Relaxed surfaces of Al3Sb5In2 (I-4m2)

Miller indices refer to the conventional cell with roughly a = 4.5 Å, c = 31.5 Å. A slab's termination, or an adsorbate's site, needn't be the most stable one. Unless it was free, the lattice is the bulk crystal's, which may come from another functional.

A (1 1 10) slab (15 Al, 10 In and 25 Sb atoms), relaxed in r2SCAN+rVV10:
50
Lattice="6.2965 0 0 0 22.2798 0 0 0 23.4763" pbc="T T F"
Sb 1.598 8.77 6.893
Sb 1.589 17.764 6.86
Sb 1.35 0.179 7.106
Sb 1.378 13.478 7.057
Sb 1.505 4.444 7.16
In 2.802 11.156 7.722
In 2.777 20.137 7.746
Al 2.79 15.596 7.8
Al 2.759 2.257 7.932
Al 2.827 6.63 7.856
In 0.178 17.874 9.33
In 0.218 8.917 9.38
Al 0.159 13.386 9.442
Sb 4.872 15.553 9.422
Al 0.143 0.078 9.501
Al 0.142 4.389 9.47
Sb 4.916 6.593 9.455
Sb 4.836 2.231 9.571
Sb 4.887 11.217 9.574
Sb 4.867 20.185 9.589
Sb 1.673 0.018 11.738
Al 3.254 2.209 11.744
Sb 1.643 4.358 11.715
In 3.265 6.663 11.741
Al 3.306 11.158 11.738
Sb 1.691 13.315 11.671
In 3.265 15.654 11.735
Al 3.254 20.108 11.732
Sb 1.691 9.002 11.806
Sb 1.643 17.959 11.761
Sb 4.867 2.132 13.888
Sb 4.887 11.1 13.903
Sb 4.836 20.086 13.905
Al 0.159 8.93 14.034
Sb 4.916 15.723 14.021
Al 0.142 17.927 14.006
Al 0.143 22.239 13.976
In 0.178 4.442 14.147
Sb 4.872 6.764 14.055
In 0.218 13.4 14.096
Al 2.759 20.059 15.545
Al 2.827 15.687 15.62
In 2.777 2.18 15.73
Al 2.79 6.72 15.676
In 2.802 11.16 15.754
Sb 1.505 17.873 16.317
Sb 1.378 8.839 16.419
Sb 1.35 22.137 16.371
Sb 1.589 4.552 16.617
Sb 1.598 13.547 16.584

A (100) slab (15 Al, 10 In and 25 Sb atoms), relaxed in r2SCAN+rVV10:
50
Lattice="4.4523 0 0 0 31.5345 0 0 0 23.2446" pbc="T T F"
Sb 0 10.95 6.817
Sb 0 17.321 6.803
Sb 0 5.064 6.967
Sb 0 23.685 6.993
Sb 0 30.152 6.953
Al 2.226 16.114 7.645
In 2.226 3.597 7.732
Al 2.226 9.758 7.68
In 2.226 28.688 7.72
Al 2.226 22.444 7.753
In 0 12.416 9.255
In 0 18.712 9.285
Al 0 31.385 9.33
Sb 2.226 1.357 9.386
Al 0 6.276 9.353
Sb 2.226 7.793 9.447
Sb 2.226 14.133 9.39
Sb 2.226 20.425 9.434
Al 0 24.965 9.353
Sb 2.226 26.469 9.396
In 2.226 3.094 11.622
Sb 0 4.825 11.622
Al 2.226 9.347 11.622
Sb 0 10.849 11.622
Al 2.226 15.598 11.622
Sb 0 17.104 11.622
Al 2.226 21.961 11.622
Sb 0 23.499 11.622
In 2.226 28.221 11.622
Sb 0 29.957 11.622
Sb 2.226 7.793 13.797
Sb 2.226 20.425 13.81
Sb 2.226 26.469 13.848
Sb 2.226 1.357 13.859
Al 0 6.276 13.892
Sb 2.226 14.133 13.854
Al 0 24.965 13.892
Al 0 31.385 13.914
In 0 12.416 13.99
In 0 18.712 13.959
In 2.226 3.597 15.512
Al 2.226 22.444 15.492
In 2.226 28.688 15.525
Al 2.226 9.758 15.565
Al 2.226 16.114 15.6
Sb 0 5.064 16.278
Sb 0 23.685 16.251
Sb 0 30.152 16.291
Sb 0 10.95 16.428
Sb 0 17.321 16.442

A (001) slab (6 Al, 4 In and 10 Sb atoms), relaxed in r2SCAN+rVV10 with the first 10 atoms held:
20
Lattice="6.2965 0 0 0 6.2965 0 0 0 30.1073" pbc="T T F"
Sb 4.722 1.574 11.865
Sb 1.574 4.722 11.865
Al 0 0 13.373
Al 3.148 3.148 13.373
Sb 1.574 1.574 14.86
Sb 4.722 4.722 14.86
In 3.148 0 16.561
In 0 3.148 16.561
Sb 4.722 1.574 18.262
Sb 1.574 4.722 18.262
In 0 0 8.541
Sb 1.88 1.879 8.748
Sb 4.417 4.417 8.748
Al 3.148 0 10.329
Al 0 3.148 10.329
Al 0 0 19.779
Al 3.148 3.148 19.779
Sb 1.88 1.268 21.36
Sb 4.416 5.028 21.36
In 0 3.148 21.567

A (101) slab (9 Al, 6 In and 15 Sb atoms), relaxed in r2SCAN+rVV10 with the first 10 atoms held:
30
Lattice="4.4523 0 0 -2.2261 15.9236 0 0 0 26.9121" pbc="T T F"
In 2.226 2.223 11.579
Sb 0 3.907 11.816
Al 2.226 8.366 12.446
Sb 0 9.838 12.654
Al 2.226 14.679 13.337
Sb 2.226 0.227 13.545
Al 0 5.068 14.228
Sb 2.226 6.561 14.439
In 0 11.211 15.096
Sb 2.226 12.896 15.334
Sb 0.006 4.87 7.228
In 2.231 3.342 7.746
Sb 0.009 10.63 7.842
Al 2.234 9.329 8.541
Sb 2.228 0.822 8.954
Al 2.228 15.433 9.456
Al 0.003 5.682 9.801
Sb 2.229 7.164 10.057
In 0.006 11.654 10.501
Sb 2.232 13.344 10.967
Sb -0.006 3.178 16.085
In 2.222 1.443 16.178
Al 2.222 7.688 16.913
Sb -0.005 9.17 17.049
Al 2.227 14.175 17.787
Al -0.007 4.927 18.048
Sb 0.002 15.604 18.293
Sb 2.219 6.027 19.01
In -0.002 11.178 19.005
Sb 2.225 12.498 19.926
